Relaxed structures from a DFT study of interstitial Co at the Frank partial of interstitial type in Si (Fd-3m)

They can include metastable forms and reference structures, such as a clean host or a free molecule. Learned potentials proposed many of the starting structures, and made any amorphous part.

The defect in the dipole's cell (CoSi624, charge +1, net moment 1 μB), relaxed in r2SCAN:
625
Lattice="20.0514 -20.3168 -0.0005 20.2121 20.3168 -0.0013 0 0 15.3992" pbc="T T T"
Si 25.36 -12.4 0.021
Si 18.65 -9.757 0.02
Si 14.129 -9.144 0.007
Si 20.897 -9.016 0.039
Si 14.14 -6.757 0.044
Si 25.583 6.777 0.043
Si 18.803 9.017 0.038
Si 25.59 9.173 0.004
Si 21.052 9.766 0.018
Si 14.333 12.4 0.018
Si 25.372 -10.058 0.057
Si 27.658 -9.534 0.098
Si 27.65 -7.154 0.109
Si 20.915 -6.667 0.076
Si 29.919 -6.586 0.114
Si 23.193 -5.993 0.094
Si 16.374 -5.891 0.067
Si 29.937 -4.196 0.14
Si 23.229 -3.622 0.13
Si 16.385 -3.513 0.117
Si 25.513 -2.937 0.146
Si 11.8 -2.811 0.121
Si 18.663 -2.737 0.124
Si 21.053 2.747 0.125
Si 23.338 3.521 0.115
Si 16.46 3.602 0.138
Si 23.346 5.904 0.066
Si 16.502 5.978 0.098
Si 9.78 6.555 0.13
Si 18.783 6.666 0.077
Si 12.047 7.133 0.116
Si 12.041 9.515 0.097
Si 14.325 10.053 0.056
Si 25.429 -0.524 0.244
Si 18.714 -0.365 0.188
Si 27.703 0.023 0.241
Si 20.99 0.375 0.184
Si 28.096 2.806 0.195
Si 14.172 2.892 0.166
Si 9.761 4.157 0.177
Si 14.177 0.472 0.278
Si 11.915 -0.295 0.425
Co 29.433 0.902 1.252
Si 8.293 -1.34 1.47
Si 6.005 -1.137 1.596
Si 33.687 -1.115 1.629
Si 33.699 1.146 1.614
Si 31.474 1.628 1.573
Si 35.808 -1.938 1.73
Si 5.95 1.126 1.66
Si 3.839 1.955 1.74
Si 37.803 1.985 1.736
Si 22.074 18.347 1.732
Si 19.925 19.158 1.748
Si 19.737 -19.146 1.754
Si 17.564 -15.99 1.842
Si 6.381 -4.766 1.841
Si 8.5 -3.635 1.841
Si 22.126 16.005 1.834
Si 24.119 -16.062 1.873
Si 19.76 -15.202 1.859
Si 26.444 -13.256 1.946
Si 13.124 -13.117 1.882
Si 19.756 -12.871 1.901
Si 15.301 -12.184 1.897
Si 21.991 -12.148 1.922
Si 15.292 -9.838 1.932
Si 10.813 -9.561 1.897
Si 17.517 -9 1.95
Si 10.858 -7.183 1.892
Si 33.318 -4.724 1.892
Si 35.616 -4.243 1.865
Si 31.271 3.882 1.911
Si 6.365 4.735 1.901
Si 33.391 4.896 1.864
Si 28.85 7.232 1.892
Si 22.202 9.025 1.945
Si 28.89 9.608 1.897
Si 24.43 9.883 1.925
Si 17.704 12.152 1.916
Si 24.433 12.242 1.887
Si 19.94 12.88 1.896
Si 26.612 13.225 1.868
Si 13.25 13.262 1.941
Si 19.93 15.212 1.852
Si 28.742 -10.448 2.027
Si 22.01 -9.813 1.961
Si 24.286 -9.193 1.984
Si 31.001 -7.507 2.03
Si 24.303 -6.832 2.017
Si 17.526 -6.642 1.989
Si 26.584 -6.222 2.038
Si 12.98 -6.024 1.973
Si 19.787 -5.877 2.006
Si 12.968 -3.59 2.036
Si 19.817 -3.515 2.045
Si 15.23 -2.734 2.049
Si 24.506 2.743 2.04
Si 19.897 3.526 2.045
Si 26.779 3.594 2.023
Si 19.927 5.89 2.005
Si 26.742 6.039 1.97
Si 13.114 6.202 2.045
Si 22.191 6.662 1.985
Si 15.394 6.824 2.019
Si 8.699 7.489 2.04
Si 15.413 9.188 1.983
Si 17.689 9.816 1.959
Si 10.96 10.431 2.025
Si 26.616 -3.818 2.072
Si 28.912 -3.243 2.126
Si 22.105 -2.791 2.06
Si 22.13 -0.414 2.116
Si 17.574 0.421 2.12
Si 17.606 2.797 2.065
Si 10.796 3.152 2.136
Si 13.076 3.795 2.081
Si 15.307 -0.34 2.175
Si 24.397 0.348 2.17
Si 10.876 0.715 2.425
Si 28.83 -0.862 2.488
Si 8.822 -0.072 3.334
Si 30.835 0.152 3.327
Si 5.026 -1.926 3.543
Si 32.501 -1.546 3.557
Si 2.868 -1.16 3.647
Si 7.15 1.593 3.579
Si 34.654 1.962 3.562
Si 20.752 -18.343 3.683
Si 36.817 -1.138 3.656
Si 2.837 1.154 3.666
Si 36.803 1.178 3.656
Si 18.907 18.354 3.676
Si 20.833 -16.001 3.779
Si 23.051 -15.265 3.801
Si 16.49 -15.216 3.781
Si 23.081 -12.951 3.844
Si 16.444 -12.893 3.819
Si 18.655 -12.092 3.833
Si 11.96 -10.207 3.827
Si 9.708 -6.533 3.806
Si 5.178 -4.216 3.756
Si 9.726 -4.144 3.79
Si 32.239 -3.849 3.809
Si 7.446 3.878 3.823
Si 29.97 4.237 3.829
Si 34.536 4.255 3.777
Si 29.986 6.612 3.826
Si 32.133 7.75 3.809
Si 27.743 10.259 3.822
Si 21.052 12.107 3.824
Si 27.785 12.623 3.799
Si 23.265 12.916 3.807
Si 16.614 12.957 3.838
Si 23.222 15.239 3.765
Si 16.636 15.273 3.792
Si 18.854 16.01 3.772
Si 25.361 -12.398 3.872
Si 25.374 -10.055 3.907
Si 18.656 -9.752 3.872
Si 27.661 -9.529 3.948
Si 14.123 -9.149 3.86
Si 20.903 -9.008 3.89
Si 14.137 -6.761 3.897
Si 20.925 -6.658 3.927
Si 23.204 -5.975 3.945
Si 16.372 -5.893 3.918
Si 23.344 5.907 3.914
Si 16.503 5.978 3.947
Si 18.783 6.666 3.926
Si 25.579 6.782 3.89
Si 18.804 9.017 3.887
Si 25.589 9.177 3.854
Si 12.042 9.515 3.947
Si 21.053 9.766 3.866
Si 14.326 10.053 3.906
Si 14.334 12.399 3.866
Si 27.656 -7.148 3.962
Si 29.927 -6.586 3.978
Si 29.94 -4.199 4.029
Si 23.246 -3.598 3.982
Si 16.384 -3.514 3.967
Si 25.534 -2.895 4.005
Si 11.799 -2.81 3.971
Si 18.663 -2.737 3.975
Si 18.714 -0.365 4.037
Si 20.991 0.376 4.034
Si 21.054 2.748 3.972
Si 27.928 2.831 3.966
Si 14.172 2.892 4.015
Si 23.34 3.525 3.959
Si 16.46 3.602 3.987
Si 9.762 4.157 4.027
Si 9.78 6.554 3.98
Si 12.047 7.133 3.966
Si 25.535 -0.473 4.112
Si 14.177 0.472 4.127
Si 11.915 -0.296 4.275
Si 27.805 0.284 4.272
Si 8.291 -1.34 5.321
Si 31.366 1.382 5.333
Si 6.002 -1.137 5.447
Si 33.709 -1.098 5.495
Si 5.947 1.125 5.511
Si 33.656 1.167 5.455
Si 19.741 -19.148 5.607
Si 35.819 -1.939 5.583
Si 3.836 1.954 5.593
Si 37.809 1.984 5.591
Si 22.073 18.346 5.581
Si 19.923 19.157 5.597
Si 24.119 -16.063 5.723
Si 17.574 -15.99 5.698
Si 19.767 -15.201 5.712
Si 13.09 -13.188 5.727
Si 15.273 -12.22 5.745
Si 10.857 -7.182 5.743
Si 6.38 -4.765 5.692
Si 33.323 -4.722 5.736
Si 35.619 -4.243 5.714
Si 8.499 -3.634 5.692
Si 31.198 3.681 5.71
Si 33.319 4.803 5.702
Si 24.432 12.242 5.738
Si 19.941 12.879 5.745
Si 26.611 13.226 5.719
Si 19.931 15.212 5.701
Si 22.126 16.004 5.684
Si 26.445 -13.256 5.796
Si 19.761 -12.869 5.753
Si 21.995 -12.144 5.772
Si 15.279 -9.864 5.781
Si 22.014 -9.809 5.812
Si 10.81 -9.558 5.75
Si 24.29 -9.186 5.834
Si 17.507 -9.012 5.799
Si 17.522 -6.652 5.839
Si 12.979 -6.024 5.824
Si 6.365 4.735 5.751
Si 26.731 6.047 5.823
Si 22.19 6.663 5.835
Si 28.837 7.242 5.757
Si 22.201 9.026 5.795
Si 15.415 9.187 5.832
Si 28.886 9.616 5.754
Si 17.69 9.815 5.809
Si 24.429 9.884 5.776
Si 17.705 12.152 5.766
Si 13.252 13.263 5.788
Si 28.744 -10.448 5.876
Si 31.005 -7.511 5.886
Si 24.309 -6.823 5.866
Si 26.59 -6.209 5.888
Si 19.784 -5.88 5.855
Si 26.623 -3.801 5.922
Si 12.968 -3.59 5.887
Si 19.815 -3.517 5.894
Si 22.103 -2.79 5.909
Si 15.229 -2.734 5.899
Si 24.487 2.745 5.895
Si 17.606 2.798 5.914
Si 19.897 3.527 5.894
Si 26.75 3.604 5.887
Si 13.078 3.794 5.931
Si 19.926 5.89 5.854
Si 13.115 6.2 5.894
Si 15.396 6.823 5.869
Si 8.699 7.489 5.889
Si 10.962 10.428 5.878
Si 28.901 -3.159 5.971
Si 22.133 -0.413 5.963
Si 15.306 -0.339 6.024
Si 24.402 0.347 6.009
Si 17.572 0.422 5.968
Si 10.797 3.152 5.986
Si 28.813 -0.717 6.272
Si 10.877 0.715 6.274
Si 8.822 -0.071 7.182
Si 30.85 0.094 7.191
Si 5.021 -1.925 7.395
Si 32.521 -1.574 7.423
Si 7.15 1.593 7.428
Si 34.638 1.947 7.407
Si 20.748 -18.344 7.539
Si 2.863 -1.161 7.499
Si 36.821 -1.141 7.511
Si 2.834 1.153 7.519
Si 36.792 1.175 7.502
Si 18.91 18.353 7.528
Si 20.836 -16.002 7.632
Si 16.473 -15.224 7.624
Si 5.176 -4.214 7.607
Si 9.726 -4.143 7.641
Si 34.516 4.239 7.616
Si 23.222 15.238 7.617
Si 16.638 15.272 7.642
Si 18.855 16.009 7.622
Si 23.053 -15.265 7.652
Si 23.082 -12.951 7.694
Si 16.436 -12.901 7.665
Si 25.363 -12.397 7.721
Si 18.648 -12.097 7.68
Si 11.959 -10.221 7.674
Si 18.652 -9.756 7.72
Si 14.12 -9.158 7.708
Si 20.9 -9.01 7.739
Si 14.136 -6.767 7.745
Si 9.706 -6.533 7.657
Si 32.247 -3.866 7.661
Si 7.447 3.878 7.672
Si 29.971 4.181 7.656
Si 29.992 6.573 7.662
Si 25.572 6.783 7.746
Si 32.127 7.732 7.654
Si 18.804 9.017 7.738
Si 25.585 9.177 7.706
Si 21.054 9.765 7.718
Si 27.738 10.261 7.678
Si 21.052 12.107 7.675
Si 14.336 12.399 7.714
Si 27.783 12.625 7.652
Si 23.264 12.915 7.66
Si 16.616 12.956 7.687
Si 25.376 -10.053 7.756
Si 27.662 -9.528 7.797
Si 27.656 -7.145 7.809
Si 20.923 -6.66 7.776
Si 29.922 -6.567 7.818
Si 23.202 -5.975 7.794
Si 16.37 -5.896 7.767
Si 23.243 -3.599 7.831
Si 16.382 -3.517 7.816
Si 11.799 -2.81 7.821
Si 18.66 -2.738 7.823
Si 21.048 2.748 7.824
Si 27.907 2.826 7.827
Si 23.328 3.526 7.815
Si 16.463 3.602 7.838
Si 23.339 5.908 7.766
Si 16.504 5.978 7.798
Si 9.781 6.553 7.829
Si 18.785 6.665 7.778
Si 12.049 7.129 7.815
Si 12.044 9.508 7.795
Si 14.326 10.053 7.754
Si 29.936 -4.168 7.857
Si 25.529 -2.891 7.853
Si 18.711 -0.366 7.884
Si 20.985 0.375 7.878
Si 14.174 2.892 7.866
Si 9.762 4.157 7.876
Si 25.52 -0.469 7.964
Si 14.177 0.472 7.976
Si 11.915 -0.295 8.124
Si 27.779 0.302 8.11
Si 8.292 -1.339 9.17
Si 31.371 1.363 9.184
Si 6.004 -1.136 9.296
Si 33.658 1.156 9.312
Si 35.824 -1.943 9.44
Si 33.714 -1.108 9.36
Si 5.95 1.126 9.36
Si 3.84 1.954 9.441
Si 37.788 1.979 9.445
Si 22.067 18.347 9.435
Si 19.726 -19.148 9.459
Si 17.563 -15.995 9.542
Si 6.379 -4.763 9.542
Si 8.499 -3.633 9.541
Si 33.313 4.794 9.548
Si 22.125 16.005 9.535
Si 19.916 19.157 9.454
Si 24.121 -16.063 9.573
Si 19.759 -15.204 9.558
Si 26.445 -13.257 9.644
Si 13.086 -13.197 9.575
Si 19.756 -12.873 9.6
Si 15.269 -12.225 9.593
Si 21.991 -12.147 9.62
Si 15.276 -9.868 9.629
Si 10.81 -9.567 9.596
Si 17.504 -9.016 9.648
Si 10.857 -7.188 9.591
Si 33.327 -4.731 9.59
Si 35.622 -4.247 9.564
Si 31.196 3.662 9.554
Si 6.366 4.735 9.601
Si 28.845 7.217 9.598
Si 22.202 9.024 9.648
Si 28.889 9.598 9.598
Si 24.43 9.88 9.631
Si 17.705 12.152 9.617
Si 24.432 12.24 9.59
Si 19.94 12.88 9.596
Si 26.609 13.229 9.57
Si 13.253 13.256 9.639
Si 19.93 15.212 9.553
Si 28.743 -10.45 9.724
Si 22.011 -9.812 9.66
Si 24.287 -9.189 9.682
Si 31.005 -7.516 9.72
Si 24.306 -6.827 9.714
Si 17.519 -6.655 9.687
Si 26.587 -6.213 9.735
Si 12.978 -6.027 9.672
Si 19.78 -5.884 9.703
Si 12.967 -3.592 9.736
Si 19.81 -3.521 9.743
Si 15.228 -2.735 9.748
Si 24.479 2.742 9.75
Si 26.74 3.601 9.747
Si 19.928 5.89 9.707
Si 26.729 6.042 9.676
Si 13.115 6.2 9.744
Si 22.192 6.661 9.692
Si 15.395 6.824 9.719
Si 8.699 7.487 9.738
Si 15.414 9.188 9.682
Si 17.69 9.816 9.659
Si 10.962 10.425 9.719
Si 26.621 -3.807 9.764
Si 28.9 -3.165 9.809
Si 22.096 -2.793 9.757
Si 22.115 -0.416 9.809
Si 17.571 0.421 9.817
Si 17.609 2.797 9.767
Si 10.797 3.152 9.835
Si 19.902 3.526 9.751
Si 13.078 3.794 9.781
Si 15.305 -0.34 9.873
Si 24.375 0.344 9.852
Si 28.816 -0.721 10.079
Si 10.877 0.715 10.124
Si 8.823 -0.072 11.032
Si 30.834 0.099 11.051
Si 5.025 -1.925 11.243
Si 32.504 -1.574 11.278
Si 2.868 -1.16 11.347
Si 7.152 1.593 11.278
Si 34.61 1.94 11.276
Si 20.749 -18.344 11.383
Si 36.807 -1.142 11.375
Si 2.836 1.154 11.366
Si 36.771 1.173 11.361
Si 18.899 18.354 11.386
Si 20.832 -16.002 11.478
Si 23.05 -15.266 11.5
Si 16.471 -15.226 11.471
Si 23.079 -12.953 11.542
Si 16.434 -12.903 11.512
Si 18.647 -12.099 11.528
Si 11.959 -10.222 11.522
Si 9.707 -6.533 11.504
Si 5.176 -4.214 11.457
Si 9.726 -4.144 11.489
Si 32.246 -3.871 11.51
Si 7.447 3.878 11.522
Si 29.978 4.168 11.506
Si 34.514 4.237 11.463
Si 29.997 6.564 11.512
Si 32.128 7.73 11.502
Si 27.742 10.257 11.52
Si 21.051 12.107 11.526
Si 27.784 12.622 11.497
Si 23.263 12.917 11.509
Si 16.614 12.957 11.539
Si 23.221 15.239 11.466
Si 16.637 15.272 11.495
Si 18.854 16.01 11.473
Si 25.36 -12.401 11.569
Si 25.371 -10.059 11.604
Si 18.649 -9.759 11.569
Si 27.658 -9.536 11.645
Si 14.12 -9.158 11.556
Si 20.897 -9.015 11.587
Si 14.135 -6.767 11.594
Si 20.918 -6.665 11.624
Si 23.196 -5.983 11.642
Si 16.369 -5.897 11.616
Si 23.348 5.903 11.622
Si 16.503 5.978 11.648
Si 18.783 6.666 11.628
Si 25.586 6.77 11.609
Si 18.803 9.017 11.588
Si 25.591 9.169 11.56
Si 12.042 9.513 11.645
Si 21.052 9.766 11.568
Si 14.326 10.052 11.605
Si 14.334 12.398 11.567
Si 27.651 -7.156 11.655
Si 29.923 -6.598 11.653
Si 29.94 -4.216 11.675
Si 23.233 -3.608 11.677
Si 16.382 -3.517 11.666
Si 25.517 -2.909 11.695
Si 11.8 -2.81 11.67
Si 18.66 -2.739 11.673
Si 18.706 -0.367 11.734
Si 20.979 0.375 11.728
Si 21.06 2.747 11.683
Si 27.913 2.807 11.678
Si 14.173 2.892 11.715
Si 23.35 3.522 11.683
Si 16.46 3.602 11.688
Si 9.762 4.157 11.726
Si 9.78 6.554 11.679
Si 12.047 7.132 11.665
Si 25.489 -0.488 11.793
Si 14.178 0.472 11.827
Si 27.736 0.268 11.894
Si 11.916 -0.295 11.974
Si 8.293 -1.34 13.02
Si 6.005 -1.136 13.146
Si 31.307 1.343 13.09
Si 33.669 -1.104 13.23
Si 5.95 1.126 13.209
Si 33.606 1.16 13.18
Si 19.734 -19.147 13.305
Si 35.789 -1.936 13.301
Si 3.839 1.954 13.29
Si 37.799 1.982 13.286
Si 22.074 18.346 13.282
Si 19.925 19.157 13.3
Si 24.119 -16.063 13.422
Si 17.564 -15.992 13.39
Si 19.759 -15.205 13.407
Si 13.091 -13.19 13.423
Si 19.755 -12.874 13.449
Si 15.273 -12.222 13.44
Si 10.812 -9.561 13.443
Si 10.857 -7.184 13.438
Si 6.381 -4.766 13.391
Si 33.322 -4.73 13.442
Si 35.617 -4.244 13.415
Si 8.5 -3.635 13.391
Si 31.206 3.662 13.411
Si 33.317 4.8 13.393
Si 28.852 7.228 13.443
Si 28.89 9.605 13.442
Si 24.432 12.242 13.437
Si 19.939 12.88 13.446
Si 26.612 13.225 13.417
Si 19.93 15.212 13.403
Si 22.125 16.005 13.385
Si 26.444 -13.256 13.495
Si 21.989 -12.152 13.47
Si 15.278 -9.865 13.478
Si 22.005 -9.818 13.509
Si 24.28 -9.201 13.531
Si 17.505 -9.015 13.497
Si 17.519 -6.654 13.537
Si 12.979 -6.024 13.521
Si 6.365 4.735 13.45
Si 26.754 6.015 13.537
Si 22.191 6.662 13.539
Si 22.202 9.025 13.497
Si 15.413 9.188 13.533
Si 17.689 9.816 13.509
Si 24.429 9.883 13.477
Si 17.704 12.152 13.467
Si 13.249 13.258 13.49
Si 28.741 -10.45 13.575
Si 31.001 -7.512 13.575
Si 24.293 -6.842 13.563
Si 26.572 -6.24 13.583
Si 19.78 -5.885 13.553
Si 26.598 -3.843 13.604
Si 12.968 -3.59 13.585
Si 19.81 -3.522 13.593
Si 28.886 -3.265 13.613
Si 22.097 -2.797 13.607
Si 15.229 -2.734 13.598
Si 24.524 2.735 13.617
Si 17.605 2.797 13.615
Si 19.896 3.526 13.598
Si 13.077 3.795 13.631
Si 19.927 5.89 13.556
Si 13.114 6.201 13.594
Si 15.394 6.824 13.569
Si 8.698 7.488 13.589
Si 10.96 10.428 13.572
Si 22.109 -0.419 13.656
Si 15.306 -0.34 13.725
Si 24.368 0.337 13.69
Si 17.573 0.422 13.67
Si 10.796 3.152 13.686
Si 26.824 3.559 13.65
Si 28.768 -0.872 13.77
Si 10.877 0.715 13.974
Si 8.823 -0.072 14.882
Si 30.645 0.044 14.913
Si 5.026 -1.926 15.093
Si 32.42 -1.55 15.132
Si 7.152 1.593 15.128
Si 34.635 1.961 15.099
Si 20.751 -18.343 15.232
Si 2.869 -1.16 15.197
Si 36.821 -1.138 15.21
Si 2.838 1.154 15.215
Si 36.788 1.178 15.201
Si 18.909 18.354 15.228
Si 20.832 -16.001 15.328
Si 16.476 -15.219 15.32
Si 5.177 -4.215 15.306
Si 9.727 -4.145 15.339
Si 34.517 4.254 15.312
Si 27.786 12.621 15.347
Si 23.222 15.239 15.315
Si 16.635 15.273 15.344
Si 18.853 16.01 15.322
Si 23.05 -15.266 15.35
Si 23.079 -12.952 15.393
Si 16.437 -12.896 15.362
Si 18.649 -12.097 15.378
Si 11.969 -10.197 15.37
Si 9.708 -6.535 15.354
Si 32.243 -3.86 15.359
Si 7.446 3.878 15.372
Si 30.043 4.261 15.369
Si 30.028 6.625 15.357
Si 32.153 7.767 15.352
Si 27.744 10.256 15.369
Si 21.052 12.107 15.375
Si 23.264 12.917 15.358
Si 16.613 12.957 15.388
